Relaxed structures from a DFT study of BHCl2 adsorbed on Cu(111)

They can include metastable forms and reference structures, such as a clean host or a free molecule. Learned potentials proposed many of the starting structures, and made any amorphous part.

A slab (BCl2Cu64H), relaxed in rev-vdW-DF2 with the first 32 atoms held:
68
Lattice="10.2041 0 0 -5.102 8.837 0 0 0 22.5" pbc="T T F"
Cu 1.276 0.736 6
Cu 3.826 0.736 6
Cu 6.378 0.736 6
Cu 8.929 0.736 6
Cu 0 2.946 6
Cu 2.551 2.946 6
Cu 5.102 2.946 6
Cu 7.653 2.946 6
Cu -1.276 5.155 6
Cu 1.275 5.155 6
Cu 3.826 5.155 6
Cu 6.378 5.155 6
Cu -2.551 7.364 6
Cu 0 7.364 6
Cu 2.551 7.364 6
Cu 5.102 7.364 6
Cu 0 0 8.083
Cu 2.551 0 8.083
Cu 5.102 0 8.083
Cu 7.653 0 8.083
Cu -1.276 2.209 8.083
Cu 1.275 2.209 8.083
Cu 3.826 2.209 8.083
Cu 6.378 2.209 8.083
Cu -2.551 4.418 8.083
Cu 0 4.418 8.083
Cu 2.551 4.418 8.083
Cu 5.102 4.418 8.083
Cu -3.827 6.628 8.083
Cu -1.276 6.628 8.083
Cu 1.276 6.628 8.083
Cu 3.826 6.628 8.083
Cu 2.518 1.493 10.143
Cu 5.069 1.493 10.145
Cu 3.792 3.706 10.135
Cu 2.516 5.912 10.134
Cu 5.065 5.911 10.131
Cu -3.865 8.117 10.134
Cu -1.309 8.118 10.145
Cu 1.243 8.12 10.134
Cu 3.79 8.12 10.132
Cu -0.037 1.504 10.155
Cu 7.616 1.504 10.159
Cu -1.313 3.704 10.199
Cu 1.23 3.696 10.159
Cu 6.355 3.694 10.163
Cu -2.575 5.902 10.158
Cu -0.044 5.908 10.159
Cu 8.879 0.719 12.172
Cu 1.239 0.752 12.182
Cu 3.78 0.764 12.206
Cu 6.32 0.753 12.191
Cu 2.516 2.973 12.188
Cu 5.04 2.969 12.192
Cu 1.264 5.2 12.184
Cu 3.777 5.183 12.201
Cu 6.289 5.202 12.173
Cu -2.6 7.404 12.181
Cu -0.042 7.403 12.187
Cu 2.502 7.391 12.2
Cu 5.053 7.391 12.194
Cu -0.046 2.982 12.282
Cu 7.589 2.967 12.289
Cu -1.314 5.184 12.288
B -1.467 3.615 14.008
H 7.653 3.001 14.109
Cl -0.093 2.628 14.763
Cl -1.592 5.298 14.768

A slab (BCl2Cu64H), relaxed in rev-vdW-DF2 with the first 32 atoms held:
68
Lattice="10.2041 0 0 -5.102 8.837 0 0 0 22.5" pbc="T T F"
Cu 1.276 0.736 6
Cu 3.826 0.736 6
Cu 6.378 0.736 6
Cu 8.929 0.736 6
Cu 0 2.946 6
Cu 2.551 2.946 6
Cu 5.102 2.946 6
Cu 7.653 2.946 6
Cu -1.276 5.155 6
Cu 1.275 5.155 6
Cu 3.826 5.155 6
Cu 6.378 5.155 6
Cu -2.551 7.364 6
Cu 0 7.364 6
Cu 2.551 7.364 6
Cu 5.102 7.364 6
Cu 0 0 8.083
Cu 2.551 0 8.083
Cu 5.102 0 8.083
Cu 7.653 0 8.083
Cu -1.276 2.209 8.083
Cu 1.275 2.209 8.083
Cu 3.826 2.209 8.083
Cu 6.378 2.209 8.083
Cu -2.551 4.418 8.083
Cu 0 4.418 8.083
Cu 2.551 4.418 8.083
Cu 5.102 4.418 8.083
Cu -3.827 6.628 8.083
Cu -1.276 6.628 8.083
Cu 1.276 6.628 8.083
Cu 3.826 6.628 8.083
Cu 2.514 1.489 10.138
Cu 5.068 1.492 10.146
Cu 7.622 1.489 10.141
Cu 3.793 3.706 10.136
Cu 6.344 3.705 10.137
Cu 5.067 5.918 10.131
Cu -3.865 8.12 10.133
Cu -1.311 8.12 10.139
Cu 1.244 8.12 10.142
Cu 3.795 8.119 10.132
Cu -0.036 1.512 10.166
Cu -1.305 3.705 10.175
Cu 1.236 3.706 10.171
Cu -2.568 5.903 10.161
Cu -0.036 5.905 10.179
Cu 2.5 5.906 10.161
Cu 1.236 0.751 12.191
Cu 3.783 0.764 12.208
Cu 6.331 0.763 12.211
Cu 8.875 0.752 12.189
Cu 2.544 2.948 12.168
Cu 7.567 2.948 12.171
Cu 5.056 2.97 12.203
Cu 3.793 5.184 12.18
Cu 6.315 5.182 12.179
Cu -2.602 7.407 12.186
Cu -0.048 7.434 12.183
Cu 2.509 7.405 12.185
Cu 5.055 7.393 12.195
Cu -0.044 2.957 12.286
Cu -1.323 5.195 12.29
Cu 1.225 5.192 12.282
B -0.031 4.273 14.005
H -0.034 3.027 14.103
Cl -1.565 4.983 14.76
Cl 1.495 4.989 14.767
